Relaxed structures: Pn-3m Ag2O(110) on R-3m CaCN2(11-20)

3 cells of Ag2O(110) on 3 of CaCN2(11-20), with [1-10] along [2-201]; the film is strained by +2.9% and −3.5% in the plane and +0.5% along its normal. The learned potential PET-MAD placed the film on the substrate, for up to three pairs of terminations. DFT then relaxed up to 6 Å on each side of the interface, with the rest of the substrate held and the rest of the film rigid, and the same atoms of each slab alone.

The interface (84 Ag, 30 C, 30 Ca, 60 N and 42 O atoms), relaxed in r2SCAN+rVV10:
246
Lattice="2.8791 5.8386 0 -13.2576 5.8386 0 0 0 53.76" pbc="T T F"
N -11.587 5.188 6.937
N -6.208 5.188 6.937
N -0.829 5.188 6.937
C -10.551 5.844 6.91
C -5.172 5.844 6.91
C 0.207 5.844 6.91
N -9.513 6.498 6.916
N -4.134 6.498 6.916
N 1.245 6.499 6.916
Ca -6.617 2.926 7.058
Ca -1.239 2.926 7.058
Ca -9.117 8.764 7.058
Ca -13.247 5.842 8.622
Ca -7.868 5.842 8.622
Ca -2.489 5.842 8.622
N -2.818 3.424 8.74
N -10.696 9.262 8.74
N -5.317 9.262 8.74
N -5.05 2.423 8.751
N 0.329 2.423 8.751
C -3.934 2.923 8.753
N -7.55 8.261 8.751
C -11.812 8.762 8.753
C -6.434 8.762 8.753
N -11.698 5.362 10.548
N -6.319 5.362 10.548
N -0.94 5.362 10.548
C -10.567 5.84 10.54
C -5.188 5.84 10.54
C 0.191 5.84 10.54
N -9.436 6.319 10.538
N -4.057 6.319 10.538
N 1.322 6.319 10.538
Ca -6.625 2.921 10.594
Ca -1.246 2.921 10.594
Ca -9.125 8.759 10.594
Ca 0 0 12.404
N -5.07 2.435 12.404
N 0.309 2.435 12.404
C -3.939 2.919 12.404
C 1.439 2.919 12.404
N -2.808 3.404 12.404
Ca -7.879 5.839 12.404
Ca -2.5 5.839 12.404
N -7.57 8.274 12.404
C -6.439 8.758 12.404
N -10.687 9.242 12.404
N -5.308 9.242 12.404
Ca -6.629 2.919 14.237
Ca -1.25 2.919 14.237
N -11.699 5.354 14.237
N -6.32 5.354 14.237
N -0.941 5.354 14.237
C -10.568 5.839 14.237
C -5.189 5.839 14.237
C 0.19 5.839 14.237
N -9.437 6.323 14.237
N -4.058 6.323 14.237
N 1.32 6.323 14.237
Ca -9.129 8.758 14.237
Ca 0 0 16.071
N -5.07 2.435 16.071
N 0.309 2.435 16.071
C -3.939 2.919 16.071
C 1.439 2.919 16.071
N -2.808 3.404 16.071
Ca -7.879 5.839 16.071
Ca -2.5 5.839 16.071
N -7.57 8.274 16.071
C -6.439 8.758 16.071
N -10.687 9.242 16.071
N -5.308 9.242 16.071
Ca -6.629 2.919 17.904
Ca -1.25 2.919 17.904
N -11.699 5.354 17.904
N -6.32 5.354 17.904
N -0.941 5.354 17.904
C -10.568 5.839 17.904
C -5.189 5.839 17.904
C 0.19 5.839 17.904
N -9.437 6.323 17.904
N -4.058 6.323 17.904
N 1.32 6.323 17.904
Ca -9.129 8.758 17.904
N -5.075 2.429 19.716
N 0.303 2.431 19.728
C -3.946 2.911 19.732
C 1.429 2.921 19.709
N -2.816 3.393 19.747
Ca -7.851 5.849 19.744
Ca 2.872 5.84 19.725
N -7.555 8.276 19.694
C -6.432 8.771 19.703
N -10.704 9.25 19.688
N -5.308 9.264 19.709
Ca -2.519 5.833 19.78
Ca -6.643 2.961 21.547
N -11.686 5.318 21.546
C -10.573 5.832 21.541
N -9.46 6.345 21.54
Ca -9.133 8.751 21.497
Ca -1.245 2.898 21.578
N -0.922 5.338 21.6
N -6.322 5.419 21.647
C 0.21 5.815 21.595
N 1.339 6.295 21.601
C -5.182 5.881 21.673
N -4.042 6.345 21.696
N -4.974 2.483 23.177
C -11.852 8.639 23.24
N -10.765 9.215 23.197
N -5.378 9.403 23.227
N 0.322 2.236 23.281
C -3.888 3.022 23.283
N -7.547 8.258 23.252
C -6.46 8.82 23.267
N -2.785 3.572 23.359
Ca -8.031 5.924 23.419
Ca -10.307 11.557 23.372
Ca -2.321 5.962 23.483
Ag -6.628 3.383 24.826
Ag -9.267 8.581 24.91
Ag -1.444 3.161 24.975
O -9.133 6.287 25.499
O -9.656 10.916 25.486
O -1.323 6.026 25.594
O -5.568 8.118 25.951
O -4.968 4.203 26.125
Ag -4.438 2.181 26.222
Ag 1.84 4.138 26.2
Ag 0.434 1.117 26.287
Ag -8.948 4.302 26.273
Ag -7.326 7.094 26.327
Ag -3.1 5.136 26.418
O 0.077 3.127 26.499
Ag -10.137 6.858 27.344
Ag -8.816 10.116 27.295
Ag -0.221 5.812 27.424
Ag -4.612 7.57 27.621
Ag -6.135 4.694 27.73
Ag -1.408 2.99 27.897
O -11.386 7.217 29.06
O -8.164 9.261 29.089
Ag -0.054 0.502 29.209
Ag 1.431 3.423 29.241
O 0.913 5.456 29.196
O -2.91 3.015 29.272
Ag -9.176 4.29 29.294
O -7.345 5.23 29.326
O -3.633 7.01 29.311
Ag -7.743 7.25 29.254
Ag -1.804 7.886 29.286
Ag -3.341 5.004 29.375
Ag -1.681 2.835 30.885
Ag -6.1 4.781 30.885
Ag -0.259 5.752 30.893
Ag -10.519 6.727 30.885
Ag -4.678 7.698 30.893
Ag -9.097 9.644 30.893
Ag -0.205 0.402 32.572
Ag -4.624 2.349 32.572
O -0.602 2.409 32.572
Ag 1.238 3.315 32.576
Ag -9.044 4.295 32.572
O -5.021 4.355 32.572
Ag -3.181 5.261 32.576
O -1.347 6.18 32.576
O -9.44 6.301 32.572
Ag -7.6 7.207 32.576
O -5.767 8.126 32.576
O -10.186 10.072 32.576
Ag -0.241 5.754 34.245
Ag -4.66 7.7 34.245
Ag -9.079 9.646 34.245
Ag -1.698 2.833 34.254
Ag -6.118 4.779 34.254
Ag -10.537 6.725 34.254
Ag -0.202 0.396 35.937
Ag -4.621 2.342 35.937
O -2.787 3.261 35.936
Ag 1.234 3.322 35.932
Ag -9.04 4.288 35.937
O -7.206 5.207 35.936
Ag -3.185 5.268 35.932
O 0.838 5.328 35.933
O -11.626 7.153 35.936
Ag -7.604 7.214 35.932
O -3.581 7.274 35.933
O -8 9.221 35.933
Ag -1.681 2.835 37.605
Ag -6.1 4.781 37.605
Ag -0.259 5.752 37.614
Ag -10.519 6.727 37.605
Ag -4.678 7.698 37.614
Ag -9.097 9.644 37.614
Ag -0.205 0.402 39.293
Ag -4.624 2.349 39.293
O -0.602 2.409 39.293
Ag 1.238 3.315 39.297
Ag -9.044 4.295 39.293
O -5.021 4.355 39.293
Ag -3.181 5.261 39.297
O -1.347 6.18 39.297
O -9.44 6.301 39.293
Ag -7.6 7.207 39.297
O -5.767 8.126 39.297
O -10.186 10.072 39.297
Ag -1.698 2.833 40.974
Ag -6.118 4.779 40.974
Ag -0.241 5.754 40.966
Ag -10.537 6.725 40.974
Ag -4.66 7.7 40.966
Ag -9.079 9.646 40.966
O -2.834 3.284 42.612
O -7.253 5.231 42.612
O -11.673 7.177 42.612
Ag -0.268 0.417 42.665
Ag -4.687 2.363 42.665
Ag 1.149 3.353 42.665
Ag -9.106 4.31 42.665
Ag -3.27 5.299 42.665
O 0.74 5.376 42.736
Ag -7.689 7.246 42.665
O -3.679 7.322 42.736
O -8.098 9.268 42.736
Ag -1.563 2.818 44.191
Ag -5.982 4.765 44.191
Ag -10.402 6.711 44.191
Ag -0.422 5.765 44.419
Ag -4.841 7.712 44.419
Ag -9.26 9.658 44.419
Ag -0.628 0.289 45.858
Ag -5.047 2.236 45.858
Ag 1.063 3.373 45.889
Ag -9.466 4.182 45.858
Ag -3.356 5.319 45.889
Ag -7.776 7.265 45.889
O -0.715 2.345 46.056
O -5.135 4.292 46.056
O -9.554 6.238 46.056
O -1.516 6.16 46.096
O -5.935 8.106 46.096
O -10.355 10.053 46.096
Ag -2.681 2.829 46.791
Ag -7.1 4.776 46.791
Ag -11.52 6.722 46.791

The strained slab of Pn-3m Ag2O(110) alone (84 Ag and 42 O atoms), relaxed in r2SCAN+rVV10:
126
Lattice="2.8791 5.8386 0 -13.2576 5.8386 0 0 0 34.56" pbc="T T F"
Ag -2.567 1.592 6.591
Ag -11.015 5.093 6.599
Ag -5.344 6.252 6.64
O -5.022 4.151 6.94
O -1.342 6.011 6.904
O -9.349 6.495 6.922
O -5.667 8.353 6.943
O -0.587 2.427 6.997
O -10.112 10.086 7.006
Ag -3.02 4.797 7.181
Ag -7.668 7.707 7.197
Ag -0.165 0.417 7.282
Ag 1.278 3.339 7.288
Ag -8.423 4.605 7.271
Ag -2.287 7.895 7.261
Ag -0.37 5.651 8.718
Ag -10.334 6.865 8.727
Ag -5.917 4.561 8.798
Ag -4.78 7.944 8.804
Ag -1.461 2.86 8.851
Ag -9.238 9.653 8.859
Ag -0.171 0.423 10.411
Ag -4.605 2.304 10.428
O -2.764 3.246 10.425
Ag 1.27 3.346 10.426
Ag -8.983 4.377 10.429
O -7.097 5.239 10.377
Ag -3.209 5.26 10.41
O 0.831 5.369 10.399
O -11.553 7.16 10.39
Ag -7.498 7.262 10.409
O -3.612 7.282 10.396
O -7.947 9.276 10.444
Ag -1.655 2.856 12.097
Ag -6.075 4.802 12.097
Ag -0.234 5.773 12.105
Ag -10.494 6.748 12.097
Ag -4.653 7.719 12.105
Ag -9.072 9.665 12.105
Ag -0.18 0.423 13.784
Ag -4.599 2.369 13.784
O -0.577 2.43 13.784
Ag 1.263 3.336 13.788
Ag -9.019 4.316 13.784
O -4.996 4.376 13.784
Ag -3.156 5.282 13.788
O -1.323 6.201 13.788
O -9.415 6.322 13.784
Ag -7.575 7.228 13.788
O -5.742 8.147 13.788
O -10.161 10.093 13.788
Ag -1.673 2.853 15.466
Ag -6.093 4.8 15.466
Ag -0.216 5.775 15.457
Ag -10.512 6.746 15.466
Ag -4.635 7.721 15.457
Ag -9.054 9.667 15.457
Ag -0.177 0.417 17.148
Ag -4.596 2.363 17.148
O -2.762 3.282 17.148
Ag 1.259 3.343 17.144
Ag -9.015 4.309 17.148
O -7.181 5.228 17.148
Ag -3.16 5.289 17.144
O 0.863 5.349 17.145
O -11.601 7.174 17.148
Ag -7.579 7.235 17.144
O -3.556 7.295 17.145
O -7.975 9.242 17.145
Ag -1.655 2.856 18.817
Ag -6.075 4.802 18.817
Ag -0.234 5.773 18.826
Ag -10.494 6.748 18.817
Ag -4.653 7.719 18.826
Ag -9.072 9.665 18.826
Ag -0.18 0.423 20.505
Ag -4.599 2.369 20.505
O -0.577 2.43 20.505
Ag 1.263 3.336 20.509
Ag -9.019 4.316 20.505
O -4.996 4.376 20.505
Ag -3.156 5.282 20.509
O -1.323 6.201 20.509
O -9.415 6.322 20.505
Ag -7.575 7.228 20.509
O -5.742 8.147 20.509
O -10.161 10.093 20.509
Ag -1.673 2.853 22.186
Ag -6.093 4.8 22.186
Ag -0.216 5.775 22.178
Ag -10.512 6.746 22.186
Ag -4.635 7.721 22.178
Ag -9.054 9.667 22.178
O -2.809 3.305 23.824
O -7.228 5.251 23.824
O -11.648 7.198 23.824
Ag -0.243 0.438 23.877
Ag -4.662 2.384 23.877
Ag 1.174 3.374 23.877
Ag -9.081 4.33 23.877
Ag -3.245 5.32 23.877
O 0.765 5.397 23.948
Ag -7.664 7.266 23.877
O -3.654 7.343 23.948
O -8.073 9.289 23.948
Ag -1.538 2.839 25.403
Ag -5.957 4.786 25.403
Ag -10.377 6.732 25.403
Ag -0.397 5.786 25.631
Ag -4.816 7.733 25.631
Ag -9.235 9.679 25.631
Ag -0.603 0.31 27.07
Ag -5.022 2.256 27.07
Ag 1.088 3.394 27.101
Ag -9.441 4.203 27.07
Ag -3.331 5.34 27.101
Ag -7.751 7.286 27.101
O -0.69 2.366 27.268
O -5.11 4.312 27.268
O -1.491 6.181 27.308
O -9.529 6.259 27.268
O -5.91 8.127 27.308
O -10.33 10.073 27.308
Ag -2.656 2.85 28.003
Ag -7.075 4.796 28.003
Ag -11.495 6.743 28.003
